Relaxed structures: Pm-3m BaZrO3(110) on P-4m2 AlInP2(100) [zincblende (110)]

1 cell of BaZrO3(110) on 1 of AlInP2(100), with [001] along [010]; the film is strained by −4.1% and −4.7% in the plane and +3.0% along its normal. The learned potential PET-MAD placed the film on the substrate, for up to three pairs of terminations. DFT then relaxed up to 6 Å on each side of the interface, with the rest of the substrate held and the rest of the film rigid, and the same atoms of each slab alone.

The interface (5 Al, 7 Ba, 5 In, 21 O, 10 P and 7 Zr atoms), relaxed in r2SCAN+rVV10:
55
Lattice="3.9996 0 0 0 5.688 0 0 0 53.76" pbc="T T F"
P 1.995 3.938 6.761
In 3.994 5.266 7.344
P 0 1.528 8.899
Al 2.001 2.82 8.85
P 2.001 4.105 10.893
In 0.002 5.67 10.94
P 0 1.55 12.908
Al 2 2.844 12.908
In 0 0 14.908
P 2 4.138 14.908
P 0 1.55 16.907
Al 2 2.844 16.907
In 0 0 18.907
P 2 4.138 18.907
P 3.996 1.534 20.932
Al 1.997 2.833 20.894
P 1.99 4.146 22.873
In 3.99 0.006 22.965
Al 2.011 2.848 24.838
P 3.989 1.447 25.052
O 2.047 3.893 26.29
Zr 2.084 5.499 27.522
Ba 0.073 2.774 27.811
O 0.083 5.523 27.895
O 2.076 1.382 29.015
O 2.084 4.222 29.157
Ba 0.08 5.578 30.609
O 0.079 2.725 30.666
Zr 2.078 2.725 30.65
O 2.078 1.309 32.16
O 2.08 4.15 32.164
Ba 0.079 2.729 33.689
O 0.079 5.573 33.689
Zr 2.079 5.574 33.689
O 2.08 1.306 35.219
O 2.078 4.153 35.216
O 0.079 2.729 36.745
Zr 2.079 2.73 36.744
Ba 0.079 5.574 36.745
O 2.078 1.309 38.271
O 2.08 4.15 38.274
Ba 0.079 2.729 39.8
O 0.079 5.573 39.8
Zr 2.079 5.574 39.799
O 2.08 1.306 41.33
O 2.078 4.153 41.326
Ba 0.079 5.564 42.81
Zr 2.079 2.689 42.872
O 0.079 2.794 42.886
O 2.082 4.268 44.295
O 2.077 1.321 44.416
Ba 0.078 2.686 45.889
Zr 2.08 5.369 45.953
O 0.081 0.133 46.229
O 2.078 3.764 47.007

The strained slab of Pm-3m BaZrO3(110) alone (7 Ba, 21 O and 7 Zr atoms), relaxed in r2SCAN+rVV10:
35
Lattice="3.9996 0 0 0 5.688 0 0 0 33.6" pbc="T T F"
O 2.065 3.74 6.542
O 0.065 0.104 7.315
Ba 0.065 2.654 7.641
Zr 2.065 5.344 7.59
O 2.065 1.278 9.128
O 2.064 4.228 9.248
Zr 2.064 2.654 10.67
O 0.064 2.752 10.67
Ba 0.065 5.527 10.726
O 2.063 1.27 12.216
O 2.065 4.111 12.219
Ba 0.064 2.691 13.745
O 0.064 5.535 13.745
Zr 2.064 5.536 13.744
O 2.065 1.267 15.274
O 2.063 4.114 15.271
O 0.064 2.691 16.8
Zr 2.064 2.692 16.8
Ba 0.064 5.535 16.8
O 2.063 1.27 18.327
O 2.065 4.111 18.33
Ba 0.064 2.691 19.856
O 0.064 5.535 19.855
Zr 2.064 5.536 19.855
O 2.065 1.267 21.385
O 2.063 4.114 21.382
Zr 2.064 2.651 22.927
O 0.065 2.755 22.941
Ba 0.065 5.525 22.865
O 2.067 4.23 24.351
O 2.063 1.283 24.472
Ba 0.064 2.647 25.945
Zr 2.065 5.331 26.008
O 0.066 0.095 26.284
O 2.064 3.725 27.062

The interface (5 Al, 7 Ba, 5 In, 21 O, 10 P and 7 Zr atoms), relaxed in r2SCAN+rVV10:
55
Lattice="3.9996 0 0 0 5.688 0 0 0 53.76" pbc="T T F"
P 3.997 1.447 6.591
Al 1.998 2.474 7.265
In 0.002 0.021 8.716
P 2 4.163 8.883
P 0.001 1.526 10.803
Al 2.001 2.829 10.86
In 0 0 12.832
P 2 4.138 12.832
P 0 1.55 14.832
Al 2 2.844 14.832
In 0 0 16.831
P 2 4.138 16.831
P 0 1.55 18.831
Al 2 2.844 18.831
P 2 4.126 20.842
In 0 5.68 20.824
P 0.001 1.552 22.827
Al 2 2.848 22.871
In 3.995 5.518 24.642
P 1.999 3.975 24.939
O 3.972 0.835 26.544
Zr 3.963 2.402 27.743
Ba 1.967 5.36 27.871
O 1.964 2.618 27.972
O 3.965 4.037 29.215
O 3.963 1.199 29.344
Ba 1.964 2.534 30.791
O 1.965 5.427 30.809
Zr 3.965 5.356 30.82
O 3.966 1.113 32.339
O 3.963 3.961 32.336
O 1.965 2.537 33.865
Zr 3.964 2.538 33.864
Ba 1.965 5.381 33.865
O 3.963 1.117 35.391
O 3.966 3.958 35.395
Ba 1.965 2.537 36.92
O 1.965 5.381 36.92
Zr 3.964 5.382 36.92
O 3.966 1.113 38.45
O 3.963 3.961 38.447
O 1.965 2.537 39.975
Zr 3.964 2.538 39.975
Ba 1.965 5.381 39.976
O 3.963 1.117 41.502
O 3.966 3.958 41.505
Ba 1.965 2.527 42.985
Zr 3.964 5.341 43.047
O 1.965 5.445 43.061
O 3.967 1.232 44.471
O 3.963 3.973 44.592
Zr 3.966 2.333 46.128
Ba 1.964 5.337 46.065
O 1.966 2.785 46.404
O 3.964 0.728 47.182
